Relaxed surfaces of PaHf2AcN4 (R-3m)

Miller indices refer to the conventional cell with roughly a = 3.4 Å, c = 34.9 Å. A slab's termination, or an adsorbate's site, needn't be the most stable one. Unless it was free, the lattice is the bulk crystal's, which may come from another functional.

A (01-18) slab (5 Ac, 10 Hf, 20 N and 5 Pa atoms), relaxed in r2SCAN:
40
Lattice="3.3149 0 0 0 14.1448 0 0 0 25.9429" pbc="T T F"
N 0 3.173 7.94
Ac 1.657 5.635 7.876
Hf 1.657 1.882 8.238
N 0 10.785 8.151
N 0 0.123 8.281
N 0 7.765 8.286
Pa 1.657 12.546 8.336
Hf 1.657 9.206 8.415
N 1.657 1.813 10.312
Ac 0 4.011 10.477
N 1.657 9.121 10.491
Hf 0 0.299 10.606
Hf 0 7.529 10.567
N 1.657 6.1 10.657
Pa 0 11.04 10.694
N 1.657 12.938 10.72
N 0 0.28 12.79
N 0 7.562 12.809
Hf 1.657 6.009 12.939
Ac 1.657 2.411 12.971
Pa 1.657 9.484 12.971
Hf 1.657 12.959 13.004
N 0 11.405 13.134
N 0 4.542 13.153
N 1.657 6.029 15.223
Pa 0 7.927 15.249
Hf 0 4.524 15.337
N 1.657 12.867 15.286
Hf 0 11.439 15.376
Ac 0 0.811 15.466
N 1.657 9.846 15.452
N 1.657 3.009 15.63
Hf 1.657 9.761 17.528
Pa 1.657 6.421 17.607
Hf 1.657 2.94 17.705
N 0 4.7 17.662
N 0 11.202 17.656
N 0 8.182 17.792
N 0 1.649 18.003
Ac 1.657 13.332 18.067

A (0001) slab (2 Ac, 4 Hf, 8 N and 2 Pa atoms), relaxed in r2SCAN:
16
Lattice="3.3149 0 0 0 5.7416 0 0 0 27.6941" pbc="T T F"
Ac 0 5.528 8.18
N 1.657 0.875 9.761
N 0 3.899 9.912
Hf 0 1.944 10.889
Hf 1.657 4.746 11.077
N 0 0.046 12.231
N 1.657 2.833 12.196
Pa 1.657 0.957 13.847
Pa 0 3.828 13.847
N 0 1.868 15.463
N 1.657 4.823 15.498
Hf 1.657 2.91 16.617
Hf 0 5.712 16.805
N 0 3.757 17.782
N 1.657 1.039 17.933
Ac 0 2.128 19.514

A (0 1 -1 11) slab (10 Ac, 20 Hf, 40 N and 10 Pa atoms), relaxed in r2SCAN:
80
Lattice="6.6298 0 0 1.6575 15.883 0 0 0 26.549" pbc="T T F"
Ac 6.628 14.142 7.528
N 5.052 15.695 8.445
N 8.207 15.695 8.446
Hf 1.657 1.093 8.736
N 3.271 2.751 8.77
N 6.673 2.752 8.769
Hf 4.972 1.287 8.863
Pa 1.658 4.393 9.222
Pa 4.972 4.47 9.255
N 3.324 6.12 9.464
N 6.62 6.12 9.464
N 3.312 9.146 9.509
N 6.633 9.146 9.518
Hf 1.657 7.789 9.646
Hf 4.973 7.805 9.653
Ac 1.661 11.377 9.673
Ac 4.969 11.384 9.686
N 6.63 13.579 10.272
N 3.316 13.546 10.469
Hf 1.681 14.983 10.556
Hf 4.95 14.984 10.557
N 1.658 0.695 10.766
N 4.972 0.708 10.844
Pa 3.303 2.58 11.344
Pa 6.642 2.58 11.344
N 1.657 4.422 11.701
N 4.973 4.424 11.664
N 1.659 7.448 11.691
N 4.97 7.456 11.699
Hf 3.307 5.927 11.791
Hf 6.638 5.929 11.794
Ac 3.312 9.583 12.141
Ac 6.632 9.576 12.145
N 1.66 11.635 12.545
N 4.97 11.633 12.545
Hf 3.314 13.081 12.584
Hf 6.631 13.081 12.567
N 1.645 14.649 12.76
N 4.985 14.648 12.76
Pa 1.657 0.659 13.276
Pa 4.973 0.666 13.273
N 3.302 2.559 13.789
N 6.642 2.559 13.789
Hf 1.656 4.127 13.982
Hf 4.973 4.126 13.965
N 3.317 5.575 14.004
N 6.627 5.573 14.004
Ac 1.655 7.632 14.404
Ac 4.975 7.625 14.408
Hf 1.649 11.279 14.755
Hf 4.98 11.281 14.758
N 6.631 12.786 14.848
N 3.317 9.752 14.85
N 6.628 9.76 14.858
N 3.314 12.784 14.885
Pa 1.646 14.627 15.205
Pa 4.985 14.628 15.205
N 1.657 0.617 15.705
N 4.972 0.63 15.783
Hf 3.338 2.223 15.992
Hf 6.607 2.225 15.993
N 4.971 3.661 16.08
N 1.657 3.629 16.277
Ac 3.318 5.824 16.863
Ac 6.626 5.831 16.876
Hf 3.314 9.403 16.896
Hf 6.63 9.419 16.903
N 1.655 8.062 17.031
N 4.975 8.062 17.04
N 1.667 11.088 17.085
N 4.963 11.088 17.085
Pa 3.315 12.738 17.294
Pa 6.63 12.815 17.327
Hf 1.657 0.038 17.686
Hf 4.972 0.231 17.813
N 1.614 14.456 17.78
N 5.016 14.457 17.779
N 3.235 1.513 18.104
N 6.71 1.513 18.103
Ac 1.659 3.065 19.021

A (10-11) slab (8 Ac, 16 Hf, 32 N and 8 Pa atoms), relaxed in r2SCAN:
64
Lattice="6.6298 0 0 -1.6575 11.9325 0 0 0 27.2462" pbc="T T F"
Ac 1.656 3.486 7.3
N 1.659 1.431 8.474
N 4.973 1.277 8.592
Hf -0.002 9.175 8.888
Hf 3.318 9.163 8.887
N 0.106 3.968 9.058
N 3.21 3.967 9.06
Pa 0.026 0.141 9.302
Pa 3.291 0.142 9.31
N 1.659 8.037 9.564
N 4.972 8.039 9.584
Hf 4.974 3.029 9.866
Hf 1.66 2.899 10.291
Ac 0.007 6.076 10.421
Ac 3.31 6.07 10.427
N -0.002 10.387 10.535
N 3.317 10.416 10.505
N -0.032 1.758 11.128
N 3.35 1.76 11.129
Hf 1.661 9.241 11.584
Hf 4.97 9.246 11.584
N 4.973 4.287 11.759
N 1.656 4.333 11.851
Pa 4.972 0.251 12.216
Pa 1.657 0.198 12.251
N 0.008 8.098 12.534
N 3.307 8.102 12.53
Hf -0.027 3.228 12.88
Hf 3.339 3.207 12.887
N 1.651 10.571 13.339
N 4.98 10.578 13.325
Ac 1.659 6.303 13.634
Ac 4.971 6.32 13.612
N 1.65 2.045 13.921
N 4.979 2.052 13.907
Hf 0.027 9.395 14.367
Hf 3.291 9.416 14.359
N -0.008 4.525 14.712
N 3.323 4.521 14.716
Pa 3.316 0.44 15.03
Pa 0 0.493 14.995
N 4.973 8.29 15.395
N 1.657 8.337 15.487
Hf 1.66 3.377 15.662
Hf 4.969 3.382 15.662
N 0.032 10.865 16.118
N 3.28 10.863 16.117
N 0.002 2.236 16.711
N 3.312 2.207 16.741
Ac -0.007 6.547 16.825
Ac 3.32 6.553 16.819
Hf 4.97 9.724 16.955
Hf 1.656 9.594 17.381
N 1.658 4.584 17.662
N 4.971 4.586 17.682
Pa 1.631 0.55 17.944
Pa 4.996 0.549 17.936
N -0.106 8.655 18.188
N 3.42 8.656 18.187
Hf 0.002 3.449 18.358
Hf 3.312 3.461 18.36
N 1.657 11.346 18.655
N 4.97 11.192 18.772
Ac 4.973 9.138 19.946

A (01-15) slab (8 Ac, 16 Hf, 32 N and 8 Pa atoms), relaxed in r2SCAN with the first 22 atoms held:
64
Lattice="3.3149 0 0 0 25.6407 0 0 0 26.4535" pbc="T T F"
N 0 10.396 11.612
N 1.657 23.216 11.612
Pa 1.657 8.535 11.895
Pa 0 21.355 11.895
N 0 6.674 12.178
N 1.657 19.494 12.178
Hf 1.657 5.153 12.598
Hf 0 17.973 12.598
N 0 3.743 13.062
N 1.657 16.563 13.062
Ac 1.657 1.589 13.227
Ac 0 14.409 13.227
N 1.657 12.255 13.392
N 0 25.076 13.392
Hf 0 10.845 13.856
Hf 1.657 23.665 13.856
N 1.657 9.324 14.276
N 0 22.145 14.276
Pa 0 7.463 14.558
Pa 1.657 20.284 14.558
N 1.657 5.602 14.841
N 0 18.423 14.841
Ac 0 15.52 6.803
N 1.657 13.99 7.844
N 0 1.221 8.312
Hf 1.657 0.101 8.683
Hf 0 12.786 8.684
N 1.657 11.243 9.022
N 0 23.991 9.031
Pa 0 9.524 9.331
Pa 1.657 22.363 9.341
N 1.657 7.76 9.488
N 0 20.588 9.506
Hf 0 6.331 10.108
Hf 1.657 19.119 10.096
Ac 0 2.822 10.156
Ac 1.657 15.616 10.229
N 1.657 4.859 10.306
N 0 17.705 10.396
N 1.657 0.525 10.739
N 0 13.327 10.675
Hf 1.657 11.866 11.248
Hf 0 24.687 11.263
Hf 0 4.132 15.205
Hf 1.657 16.952 15.191
N 0 15.474 15.715
N 1.657 2.671 15.779
N 0 11.139 16.148
N 1.657 23.934 16.057
Ac 0 0.382 16.224
Hf 1.657 9.667 16.345
Ac 1.657 13.176 16.297
Hf 0 22.52 16.358
N 1.657 21.051 16.948
N 0 8.238 16.965
Pa 1.657 6.474 17.123
Pa 0 19.276 17.113
N 0 4.755 17.431
N 1.657 17.647 17.423
Hf 1.657 3.213 17.77
Hf 0 15.897 17.77
N 1.657 14.777 18.141
N 0 2.008 18.609
Ac 1.657 0.478 19.651

A (01-15) slab (4 Ac, 8 Hf, 16 N and 4 Pa atoms), relaxed in r2SCAN with the first 12 atoms held:
32
Lattice="3.3149 0 0 1.6575 12.8204 0 0 0 26.2885" pbc="T T F"
Hf 1.657 11.916 11.193
N 3.315 10.396 11.612
Pa 1.657 8.535 11.895
N 3.315 6.674 12.178
Hf 1.657 5.153 12.598
N 3.315 3.743 13.062
Ac 1.657 1.589 13.227
N 1.657 12.255 13.392
Hf 3.315 10.845 13.856
N 1.657 9.324 14.276
Pa 3.315 7.463 14.558
N 1.657 5.602 14.841
Ac 1.658 2.705 6.774
N 3.315 1.165 7.8
Hf 3.315 12.784 8.64
N 1.657 11.245 9.01
Pa 3.315 9.516 9.335
N 1.658 7.749 9.497
Hf 3.315 6.297 10.095
Ac 3.315 2.797 10.203
N 1.658 4.873 10.4
N 1.657 0.518 10.639
Hf 3.315 4.128 15.191
N 1.657 2.646 15.709
N 3.315 11.125 16.152
Ac 3.315 0.343 16.296
Hf 1.657 9.654 16.348
N 3.315 8.215 16.964
Pa 1.657 6.441 17.117
N 3.315 4.813 17.422
Hf 1.657 3.064 17.767
N 3.315 1.945 18.137

A (01-12) slab (8 Ac, 16 Hf, 32 N and 8 Pa atoms), relaxed in r2SCAN:
64
Lattice="6.6298 0 0 0 12.0471 0 0 0 27.1374" pbc="T T F"
Ac 1.591 4.027 6.81
Pa 0.063 11.755 8.134
N 3.187 3.646 8.526
N 0.082 3.665 8.543
N 1.536 10.367 8.738
N 5.152 10.4 8.739
Hf 4.943 2.688 9.388
Hf 3.32 9.145 9.47
Hf 1.675 2.528 9.593
Hf 0.005 8.976 9.586
N 1.703 7.706 9.999
N 4.942 7.69 9.965
N 6.579 1.285 10.198
Ac 3.31 5.706 10.249
N 3.351 1.274 10.284
Ac 0.008 5.621 10.34
Pa 4.953 11.694 10.826
Pa 1.677 11.647 10.86
N 4.969 3.605 11.301
N 1.652 3.597 11.386
N 3.317 9.815 11.431
N 0.004 9.802 11.48
Hf 3.326 2.302 12.24
Hf 6.612 2.275 12.192
Hf 1.675 8.4 12.171
Hf 4.961 8.416 12.175
N 0.003 7.068 12.821
N 3.314 7.074 12.812
N 1.664 0.924 12.946
N 4.964 0.929 12.928
Ac 4.973 5.117 13.549
Ac 1.658 5.106 13.588
Pa 3.313 11.14 13.564
Pa 6.627 11.13 13.573
N 1.649 9.293 14.21
N 4.979 9.299 14.192
N 6.629 3.149 14.326
N 3.318 3.155 14.316
Hf 0.011 7.921 14.898
Hf 3.297 7.948 14.945
Hf 1.646 1.806 14.962
Hf 4.99 1.823 14.966
N 0.002 0.408 15.707
N 3.319 0.42 15.657
N 1.654 6.618 15.836
N 4.967 6.625 15.751
Pa 1.638 10.576 16.311
Pa 4.992 10.622 16.278
Ac 3.323 4.602 16.798
Ac 6.625 4.517 16.888
N 0.036 8.949 16.854
N 3.264 8.938 16.94
N 5.018 2.517 17.139
N 1.627 2.533 17.173
Hf 4.99 7.694 17.545
Hf 3.32 1.246 17.552
Hf 0.005 1.077 17.667
Hf 1.628 7.535 17.75
N 1.837 11.87 18.398
N 4.851 11.903 18.399
N 3.397 6.557 18.594
N 6.501 6.576 18.611
Pa 3.378 10.515 19.003
Ac 4.906 6.196 20.327

A (12-32) slab (10 Ac, 20 Hf, 40 N and 10 Pa atoms), relaxed in r2SCAN:
80
Lattice="8.7704 0 0 -3.7588 11.916 0 0 0 27.2267" pbc="T T F"
Ac 4.243 4.957 7.715
N 0.172 3.825 8.087
Hf 1.818 2.714 8.429
N 3.697 1.197 8.765
Ac 0.446 6.062 9.033
Pa 1.891 11.696 8.961
N 5.73 3.836 9.05
N 3.666 10.292 9.258
Hf 7.601 2.885 9.367
N -1.448 7.807 9.635
Hf 5.546 8.947 9.56
N 0.738 1.459 9.713
N 2.623 3.913 9.849
Pa -1.22 11.817 10.019
N 0.733 10.176 10.091
Hf 4.478 2.639 10.371
N 6.308 1.453 10.637
Hf 2.548 8.963 10.564
Ac 6.233 5.794 10.704
N 4.389 7.751 10.696
Pa 4.411 11.765 10.942
N -0.598 3.888 11.108
N -2.535 10.013 11.218
Hf -0.608 8.77 11.38
Hf 1.253 2.676 11.526
N 1.213 7.557 11.59
Ac 3.097 5.715 11.735
N 3.122 1.42 11.763
Pa 1.27 11.652 12.091
N 5.012 3.792 12.196
N 3.123 9.957 12.32
Hf 6.868 2.615 12.548
Hf 5.037 8.708 12.619
N 0.008 1.388 12.792
N -1.874 7.522 12.818
Ac 0.007 5.651 13.004
Pa -1.885 11.565 13.108
N 1.917 3.793 13.296
N 0.008 9.868 13.334
Hf 3.76 2.564 13.558
Hf 1.878 8.627 13.669
N 5.63 1.324 13.893
N 3.722 7.398 13.931
Pa 3.765 11.543 14.119
Ac 5.631 5.54 14.223
N 7.513 3.67 14.408
N 5.63 9.803 14.435
Hf 0.601 2.484 14.608
Hf -1.23 8.577 14.678
N 2.515 1.234 14.907
N 0.627 7.4 15.031
Pa 0.609 11.456 15.136
Ac 2.541 5.477 15.492
N 2.516 9.772 15.464
N 4.425 3.634 15.636
Hf 4.386 8.515 15.701
Hf 6.246 2.421 15.846
N 8.174 1.178 16.009
N 6.236 7.304 16.119
Pa -2.532 11.343 16.285
N 1.249 3.44 16.531
Ac -0.594 5.397 16.523
N -0.67 9.738 16.59
Hf 3.091 2.228 16.663
Hf 1.16 8.552 16.856
N 4.905 1.016 17.135
Pa 3.099 11.29 17.208
N 3.015 7.278 17.377
N 4.9 9.732 17.514
N 7.086 3.385 17.591
Hf 0.092 2.245 17.666
Hf -1.963 8.306 17.86
N 1.972 0.899 17.969
Ac 5.192 5.13 18.194
N -0.092 7.356 18.177
Pa -0.012 11.411 18.266
N 1.942 9.995 18.462
Hf 3.821 8.477 18.797
N 5.466 7.367 19.139
Ac 1.395 6.235 19.512

A (1 2 -3 14) slab (11 Ac, 22 Hf, 44 N and 11 Pa atoms), relaxed in r2SCAN:
88
Lattice="8.7704 0 0 0 12.9271 0 0 0 26.9287" pbc="T T F"
Ac 7.625 1.319 7.851
N 8.43 3.465 7.953
Hf 6.732 4.543 8.341
N 4.837 5.821 8.417
Pa 3.1 7.197 8.66
N 5.602 2.899 8.822
N 1.055 8.811 8.997
Ac 4.382 0.483 9.075
N 6.314 11.44 9.126
N 1.986 5.374 9.209
Hf 8.08 10.222 9.183
Hf 3.777 4.077 9.265
Pa 0.036 7.04 9.655
N 2.517 2.447 9.803
Hf 0.644 3.661 9.858
N 6.983 8.612 9.922
Hf 5.053 9.986 10.079
N 3.26 11.131 10.122
N 7.479 4.889 10.236
Ac 1.333 0.152 10.279
Pa 5.645 6.638 10.538
N 8.149 1.98 10.718
N 3.768 8.242 10.811
Hf 1.969 9.536 10.921
Hf 6.288 3.137 11.038
N 0.025 10.721 11.024
N 4.384 4.453 11.209
Ac 6.942 12.665 11.347
Pa 2.504 6.136 11.589
N 5.013 1.524 11.767
N 0.612 7.789 11.847
Hf 3.127 2.738 11.981
N 1.25 4.018 12.125
Hf 7.526 9.05 12.066
N 5.64 10.28 12.076
Ac 3.765 12.199 12.449
Pa 8.136 5.67 12.488
N 1.86 1.126 12.786
N 6.271 7.392 12.835
Hf 0.028 2.326 12.927
Hf 4.355 8.658 12.961
N 6.903 3.581 13.097
N 2.502 9.846 13.081
Pa 5.012 5.277 13.464
Ac 0.626 11.74 13.464
N 7.522 0.708 13.848
N 3.121 6.972 13.832
Hf 5.668 1.895 13.968
Hf 1.225 8.227 14.002
N 3.752 3.162 14.094
N 8.164 9.427 14.143
Pa 1.887 4.883 14.441
Ac 6.258 11.281 14.48
N 0.003 6.536 14.804
N 4.383 0.273 14.853
Hf 2.497 1.503 14.862
Hf 6.896 7.815 14.947
N 0.641 2.764 15.082
N 5.01 9.03 15.161
Pa 7.519 4.417 15.34
Ac 3.082 10.815 15.582
N 5.639 6.1 15.719
Hf 3.735 7.416 15.891
N 1.228 12.759 15.904
Hf 8.055 1.017 16.007
N 6.255 2.311 16.118
N 1.875 8.574 16.211
Pa 4.378 3.915 16.39
Ac 8.69 10.402 16.649
N 2.544 5.664 16.693
Hf 4.97 0.567 16.85
N 6.763 12.35 16.807
N 3.041 1.942 17.006
Hf 0.609 6.892 17.071
N 7.506 8.106 17.126
Pa 1.217 3.513 17.274
Hf 1.944 0.331 17.746
N 8.037 5.179 17.72
Hf 6.247 6.477 17.663
N 3.709 12.04 17.802
N 0.198 1.743 17.931
Ac 5.642 10.071 17.854
N 4.421 7.654 18.107
Pa 6.923 3.357 18.268
N 5.186 4.732 18.511
Hf 3.292 6.01 18.587
N 1.593 7.088 18.975
Ac 2.398 9.234 19.078

A (12-32) slab (10 Ac, 20 Hf, 40 N and 10 Pa atoms), relaxed in r2SCAN with the first 30 atoms held:
80
Lattice="8.7704 0 0 -3.7588 11.916 0 0 0 26.6186" pbc="T T F"
N 3.132 1.376 11.422
N 1.253 7.649 11.441
Ac 3.132 5.695 11.685
Pa 1.253 11.653 11.685
N 5.012 3.74 11.928
N 3.132 10.013 11.947
Hf 6.891 2.584 12.22
Hf 5.012 8.739 12.232
N 0 1.311 12.505
N -1.879 7.584 12.524
Ac 0 5.629 12.768
Pa -1.879 11.587 12.768
N 1.879 3.674 13.011
N 0 9.947 13.03
Hf 3.759 2.519 13.303
Hf 1.879 8.673 13.315
N 5.638 1.245 13.588
N 3.759 7.518 13.607
Ac 5.638 5.563 13.851
Pa 3.759 11.521 13.851
N 7.518 3.608 14.094
N 5.638 9.881 14.113
Hf 0.626 2.453 14.386
Hf -1.253 8.607 14.398
N 2.506 1.179 14.671
N 0.626 7.452 14.69
Ac 2.506 5.497 14.934
Pa 0.626 11.455 14.934
N 4.385 3.542 15.177
N 2.506 9.815 15.197
Ac 4.939 2.923 6.747
Ac 1.707 5.282 8.136
Hf 0.047 8.852 8.188
N 4.002 1.295 8.355
N 1.643 7.676 8.377
Pa 1.986 11.689 8.532
N 5.709 3.759 8.718
N 3.697 10.271 8.935
Hf 7.56 2.642 9.176
N -1.406 7.98 9.219
Hf 5.529 9.112 9.212
Pa 2.472 0.114 9.435
N 0.587 1.403 9.471
N 0.679 10.1 9.756
N 2.604 3.942 9.939
Ac 6.392 5.795 10.036
Hf 2.489 8.723 10.038
Hf 4.4 2.746 10.115
N 4.448 7.725 10.306
N 6.296 1.427 10.382
Pa 4.385 11.721 10.671
N -0.636 3.806 10.793
N -2.54 10.092 10.899
Hf 1.287 2.712 11.127
Hf -0.611 8.845 11.231
Hf 6.249 2.347 15.388
Hf 4.351 8.48 15.492
N 8.178 1.1 15.72
N 6.274 7.385 15.826
Pa -2.506 11.387 15.948
N -0.658 9.764 16.236
N 1.19 3.467 16.312
Hf 1.238 8.446 16.503
Hf 3.149 2.469 16.581
Ac -0.754 5.396 16.583
N 3.035 7.249 16.68
N 4.959 1.091 16.863
N 5.051 9.788 17.147
Pa 3.166 11.078 17.183
Hf 0.109 2.079 17.407
N 7.044 3.212 17.399
Hf -1.922 8.55 17.443
N 1.941 0.921 17.683
N -0.071 7.432 17.901
Pa -0.107 11.418 18.087
N 3.995 3.516 18.242
N 1.637 9.897 18.264
Hf 5.591 2.34 18.431
Ac 3.931 5.91 18.483
Ac 0.699 8.269 19.871
